Relaxed structures from a DFT study of CH2C adsorbed on Ni(111)

They can include metastable forms and reference structures, such as a clean host or a free molecule. Learned potentials proposed many of the starting structures, and made any amorphous part.

A slab (C2H2Ni64, net moment 38.4 μB), relaxed in rev-vdW-DF2 with the first 32 atoms held:
68
Lattice="9.8909 0 0 -4.9455 8.5658 0 0 0 22.5" pbc="T T F"
Ni 0 0 6
Ni 2.473 0 6
Ni 4.946 0 6
Ni 7.418 0 6
Ni -1.236 2.141 6
Ni 1.236 2.141 6
Ni 3.709 2.141 6
Ni 6.182 2.141 6
Ni -2.473 4.283 6
Ni 0 4.283 6
Ni 2.473 4.283 6
Ni 4.946 4.283 6
Ni -3.709 6.424 6
Ni -1.236 6.424 6
Ni 1.236 6.424 6
Ni 3.709 6.424 6
Ni 0 1.428 8.019
Ni 2.473 1.428 8.019
Ni 4.946 1.428 8.019
Ni 7.418 1.428 8.019
Ni -1.236 3.569 8.019
Ni 1.236 3.569 8.019
Ni 3.709 3.569 8.019
Ni 6.182 3.569 8.019
Ni -2.473 5.71 8.019
Ni 0 5.71 8.019
Ni 2.473 5.71 8.019
Ni 4.946 5.71 8.019
Ni -3.709 7.852 8.019
Ni -1.236 7.852 8.019
Ni 1.236 7.852 8.019
Ni 3.709 7.852 8.019
Ni 1.239 0.709 10.028
Ni 3.717 0.709 10.024
Ni 6.195 0.704 10.039
Ni 8.658 0.705 10.031
Ni 7.422 2.848 10.031
Ni 0.005 2.851 10.031
Ni 2.477 2.857 10.025
Ni 4.951 2.852 10.032
Ni -1.232 4.993 10.031
Ni 1.238 5.003 10.046
Ni 3.713 5.004 10.038
Ni 6.184 4.995 10.03
Ni -2.469 7.135 10.031
Ni 0.009 7.128 10.046
Ni 2.474 7.133 10.028
Ni 4.946 7.135 10.031
Ni 0.036 0.012 12.024
Ni 4.923 0.017 12.011
Ni -1.232 2.138 12.029
Ni 1.243 2.137 12.027
Ni 3.714 2.138 12.027
Ni 6.187 2.137 12.031
Ni 2.483 4.246 12.012
Ni -0.015 4.254 12.029
Ni 4.953 4.278 12.03
Ni 7.414 4.272 12.031
Ni -3.702 6.416 12.03
Ni -1.263 6.415 12.029
Ni -2.467 8.564 12.027
Ni 7.441 0.018 12.106
Ni 1.17 6.38 12.13
Ni 3.743 6.42 12.103
C 2.495 7.141 13.257
C 1.641 6.653 14.229
H 1.847 5.702 14.733
H 0.931 7.315 14.736

A slab (C2H2Ni64, net moment 38.4 μB), relaxed in rev-vdW-DF2 with the first 32 atoms held:
68
Lattice="9.8909 0 0 -4.9455 8.5658 0 0 0 22.5" pbc="T T F"
Ni 0 0 6
Ni 2.473 0 6
Ni 4.946 0 6
Ni 7.418 0 6
Ni -1.236 2.141 6
Ni 1.236 2.141 6
Ni 3.709 2.141 6
Ni 6.182 2.141 6
Ni -2.473 4.283 6
Ni 0 4.283 6
Ni 2.473 4.283 6
Ni 4.946 4.283 6
Ni -3.709 6.424 6
Ni -1.236 6.424 6
Ni 1.236 6.424 6
Ni 3.709 6.424 6
Ni 0 1.428 8.019
Ni 2.473 1.428 8.019
Ni 4.946 1.428 8.019
Ni 7.418 1.428 8.019
Ni -1.236 3.569 8.019
Ni 1.236 3.569 8.019
Ni 3.709 3.569 8.019
Ni 6.182 3.569 8.019
Ni -2.473 5.71 8.019
Ni 0 5.71 8.019
Ni 2.473 5.71 8.019
Ni 4.946 5.71 8.019
Ni -3.709 7.852 8.019
Ni -1.236 7.852 8.019
Ni 1.236 7.852 8.019
Ni 3.709 7.852 8.019
Ni 1.242 0.707 10.03
Ni 3.714 0.708 10.028
Ni 6.185 0.707 10.031
Ni 8.662 0.706 10.032
Ni 0.011 2.851 10.028
Ni 4.947 2.851 10.028
Ni 7.424 2.85 10.031
Ni -1.227 4.994 10.027
Ni 1.249 4.995 10.043
Ni 3.709 4.995 10.044
Ni 6.185 4.993 10.027
Ni -2.467 7.132 10.028
Ni 0.011 7.129 10.037
Ni 2.477 7.135 10.025
Ni 4.945 7.128 10.036
Ni 2.479 2.863 10.054
Ni 7.424 0.033 12.028
Ni -1.23 2.137 12.029
Ni 1.233 2.105 12.027
Ni 3.729 2.104 12.028
Ni 6.191 2.137 12.029
Ni -2.465 4.278 12.028
Ni -0.024 4.263 12.014
Ni 4.984 4.261 12.014
Ni -1.227 6.418 12.025
Ni 6.184 6.416 12.024
Ni -2.467 8.548 12.03
Ni -4.935 8.556 12.028
Ni 0.003 8.556 12.028
Ni 2.481 4.183 12.144
Ni 1.239 6.444 12.102
Ni 3.72 6.447 12.105
C 2.481 5.722 13.262
C 2.492 4.737 14.233
H 1.568 4.438 14.74
H 3.422 4.454 14.738
